Relaxed structures: P42/mnm RuO2(110) on Cmcm YGe3(010)

4 cells of RuO2(110) on 5 of YGe3(010), with [1-1-2] along [10-2]; the film is strained by +0.3% and −1.5% in the plane and +0.5% along its normal. The learned potential PET-MAD placed the film on the substrate, for up to three pairs of terminations. DFT then relaxed up to 6 Å on each side of the interface, with the rest of the substrate held and the rest of the film rigid, and the same atoms of each slab alone.

The interface (60 Ge, 64 O, 32 Ru and 20 Y atoms), relaxed in r2SCAN+rVV10:
176
Lattice="-7.7725 3.9983 0 -3.8862 -7.9966 0 0 0 46.08" pbc="T T F"
Ge -6.805 -5.998 6.902
Ge -2.919 -5.998 6.902
Ge -8.743 -3.998 6.932
Ge -4.857 -3.998 6.932
Ge -6.805 -2 6.902
Ge -2.919 -2 6.902
Ge -8.743 0 6.932
Ge -4.857 0 6.932
Ge -0.97 0 6.932
Ge -6.805 1.999 6.902
Ge -6.797 -5.99 9.389
Ge -2.911 -5.99 9.389
Ge -8.754 -4 9.435
Ge -4.867 -4 9.435
Ge -6.797 -1.992 9.389
Ge -2.911 -1.992 9.389
Ge -8.754 -0.002 9.435
Ge -4.867 -0.002 9.435
Ge -0.981 -0.002 9.435
Ge -6.797 2.006 9.389
Y -4.858 -5.997 11.698
Y -8.744 -1.999 11.698
Y -4.858 -1.999 11.698
Y -0.972 -1.999 11.698
Y -4.858 1.999 11.698
Ge -10.687 -3.998 12.661
Ge -6.801 -3.998 12.661
Ge -2.915 -3.998 12.661
Ge -6.801 0 12.661
Ge -2.915 0 12.661
Ge -8.744 -3.998 14.258
Ge -4.858 -3.998 14.258
Ge -8.744 0 14.258
Ge -4.858 0 14.258
Ge -0.972 0 14.258
Y -6.801 -5.997 15.222
Y -2.915 -5.998 15.222
Y -6.801 -1.999 15.222
Y -2.915 -1.999 15.222
Y -6.801 1.999 15.222
Ge -4.858 -5.997 17.509
Ge -10.687 -3.998 17.464
Ge -6.801 -3.998 17.464
Ge -2.915 -3.998 17.464
Ge -8.744 -1.999 17.509
Ge -4.858 -1.999 17.509
Ge -0.972 -1.999 17.509
Ge -6.801 0 17.464
Ge -2.915 0 17.464
Ge -4.858 1.999 17.509
Ge -10.687 -3.998 19.933
Ge -6.801 -3.998 19.933
Ge -2.915 -3.998 19.933
Ge -6.801 0 19.933
Ge -2.915 0 19.933
Ge -4.858 -5.997 19.978
Ge -8.744 -1.999 19.978
Ge -4.858 -1.999 19.978
Ge -0.972 -1.999 19.978
Ge -4.858 1.999 19.978
Y -0.973 0.001 22.145
Y -8.704 -3.988 22.193
Y -4.824 -3.975 22.241
Y -8.782 -0.023 22.241
Y -4.901 -0.008 22.192
Ge -6.718 -6.012 23.092
Ge -6.887 2.014 23.087
Ge -10.678 -2.089 23.228
Ge -2.93 -1.909 23.225
Ge -6.803 -1.998 23.282
Ge -4.862 2.001 24.438
Ge -4.822 -6.279 24.763
Ge -1.013 -1.721 24.757
Ge -8.758 -2.236 24.853
Ge -4.85 -1.757 24.852
Y -2.92 -3.997 25.684
Y -6.425 -3.952 25.952
Y -7.186 -0.041 25.956
Y -10.365 -4.438 26.121
Y -3.253 0.447 26.128
O -7.294 -5.527 27.11
O -4.472 -4.324 27.137
O -9.142 0.339 27.136
O -6.317 1.539 27.108
O -9.494 -4.164 28.204
O -6.479 -3.101 28.211
O -7.137 -0.88 28.217
O -4.123 0.183 28.212
Ru -8.373 -2.476 28.331
Ru -5.242 -1.504 28.331
O -3.356 -2.11 28.376
O -10.258 -1.868 28.379
Ru -3.658 -7.504 28.529
O -5.322 -6.647 28.503
Ru -5.894 -4.889 28.544
Ru -2.922 -3.988 28.511
Ru -2.183 -0.471 28.533
Ru -7.723 0.911 28.542
Ru -4.865 2.009 28.508
O -8.293 2.67 28.486
O -7.351 -5.425 29.719
O -4.41 -4.379 29.716
O -9.207 0.405 29.715
O -6.268 1.449 29.718
O -8.257 -2.507 30.289
O -5.361 -1.474 30.29
O -11.127 -3.54 30.451
O -2.491 -0.442 30.453
O -5.439 -6.143 31.616
Ru -7.295 -5.483 31.647
O -2.536 -5.16 31.616
O -9.138 -4.832 31.642
Ru -4.378 -4.481 31.644
O -6.229 -3.822 31.625
Ru -9.696 -2.994 31.597
O -3.31 -2.818 31.617
Ru -6.81 -1.99 31.558
Ru -3.923 -0.986 31.597
O -7.39 -0.157 31.624
Ru -0.98 0.009 31.649
Ru -9.24 0.502 31.644
O -4.48 0.853 31.642
Ru -6.324 1.504 31.646
O -8.18 2.164 31.616
O -11.182 -3.489 32.865
O -8.267 -2.489 32.865
O -5.352 -1.489 32.865
O -2.438 -0.49 32.865
O -7.295 -5.488 33.559
O -4.38 -4.488 33.559
O -9.238 0.51 33.559
O -6.324 1.509 33.559
O -5.255 -6.829 34.804
Ru -5.838 -4.988 34.786
O -9.335 -4.144 34.8
Ru -2.924 -3.988 34.786
Ru -11.182 -3.486 34.819
O -6.421 -3.145 34.8
Ru -8.267 -2.487 34.819
O -3.506 -2.145 34.8
O -10.112 -1.831 34.804
Ru -5.352 -1.487 34.819
O -0.591 -1.146 34.8
O -7.198 -0.831 34.804
Ru -2.438 -0.488 34.819
O -4.283 0.168 34.804
Ru -7.781 1.01 34.786
Ru -4.867 2.01 34.786
O -7.296 -5.487 36.01
O -4.381 -4.488 36.01
O -9.239 0.51 36.01
O -6.325 1.51 36.01
O -11.18 -3.492 36.762
O -8.265 -2.492 36.762
O -5.351 -1.493 36.762
O -2.436 -0.493 36.762
Ru -7.294 -5.488 37.88
Ru -4.38 -4.489 37.88
Ru -9.237 0.509 37.88
Ru -6.323 1.509 37.88
O -5.455 -6.128 38.024
O -2.54 -5.129 38.024
O -9.135 -4.848 38.031
O -6.221 -3.848 38.031
O -3.306 -2.849 38.031
O -7.398 -0.131 38.024
O -4.483 0.868 38.024
O -8.164 2.149 38.031
Ru -9.726 -2.992 38.06
Ru -6.811 -1.992 38.06
Ru -3.896 -0.993 38.06
Ru -0.982 0.007 38.06
O -11.187 -3.485 39.165
O -8.272 -2.486 39.165
O -5.358 -1.486 39.165
O -2.443 -0.486 39.165

The strained slab of P42/mnm RuO2(110) alone (64 O and 32 Ru atoms), relaxed in r2SCAN+rVV10:
96
Lattice="-7.7725 3.9983 0 -3.8862 -7.9966 0 0 0 25.6" pbc="T T F"
O -7.272 -5.49 6.846
O -4.357 -4.491 6.847
O -9.215 0.507 6.846
O -6.3 1.507 6.847
Ru -5.812 -4.997 7.939
Ru -2.897 -3.997 7.939
Ru -7.755 1.001 7.939
Ru -4.841 2 7.939
O -5.224 -6.854 8.003
O -9.316 -4.138 8.006
O -6.402 -3.138 8.006
O -3.487 -2.139 8.006
O -10.081 -1.856 8.003
O -0.572 -1.139 8.006
O -7.167 -0.857 8.003
O -4.252 0.143 8.002
Ru -11.156 -3.497 8.16
Ru -8.241 -2.498 8.16
Ru -5.327 -1.498 8.16
Ru -2.412 -0.499 8.16
O -7.27 -5.495 9.263
O -4.355 -4.496 9.263
O -9.213 0.502 9.263
O -6.298 1.502 9.263
O -11.157 -3.495 10.013
O -8.242 -2.495 10.013
O -5.327 -1.496 10.013
O -2.413 -0.496 10.013
O -5.424 -6.154 11.206
Ru -7.27 -5.494 11.186
O -2.509 -5.154 11.206
O -9.117 -4.835 11.205
Ru -4.356 -4.494 11.185
O -6.202 -3.835 11.205
Ru -9.699 -2.995 11.239
O -3.288 -2.835 11.205
Ru -6.785 -1.996 11.239
Ru -3.87 -0.996 11.239
O -7.367 -0.156 11.206
Ru -0.955 0.004 11.239
Ru -9.214 0.504 11.186
O -4.452 0.843 11.206
Ru -6.299 1.503 11.186
O -8.146 2.163 11.205
O -11.157 -3.495 12.454
O -8.242 -2.495 12.454
O -5.327 -1.495 12.454
O -2.413 -0.496 12.454
O -7.27 -5.494 13.148
O -4.356 -4.494 13.148
O -9.213 0.504 13.148
O -6.299 1.503 13.148
O -5.23 -6.835 14.393
Ru -5.813 -4.994 14.375
O -9.31 -4.15 14.39
Ru -2.899 -3.994 14.375
Ru -11.157 -3.492 14.408
O -6.396 -3.151 14.39
Ru -8.242 -2.493 14.408
O -3.481 -2.151 14.39
O -10.087 -1.837 14.393
Ru -5.327 -1.493 14.408
O -0.566 -1.152 14.39
O -7.173 -0.837 14.393
Ru -2.413 -0.494 14.408
O -4.258 0.162 14.393
Ru -7.756 1.004 14.375
Ru -4.842 2.003 14.375
O -7.271 -5.493 15.599
O -4.357 -4.494 15.599
O -9.214 0.504 15.599
O -6.3 1.504 15.599
O -11.155 -3.498 16.351
O -8.24 -2.498 16.351
O -5.325 -1.499 16.351
O -2.411 -0.499 16.351
Ru -7.269 -5.494 17.469
Ru -4.355 -4.495 17.469
Ru -9.212 0.503 17.469
Ru -6.298 1.503 17.469
O -5.43 -6.135 17.613
O -2.515 -5.135 17.613
O -9.11 -4.854 17.62
O -6.196 -3.854 17.62
Ru -9.7 -2.998 17.649
O -3.281 -2.855 17.62
Ru -6.786 -1.998 17.649
Ru -3.871 -0.999 17.649
O -7.373 -0.137 17.613
Ru -0.957 0.001 17.649
O -4.458 0.863 17.613
O -8.139 2.143 17.62
O -11.162 -3.491 18.754
O -8.247 -2.492 18.754
O -5.333 -1.492 18.754
O -2.418 -0.493 18.754
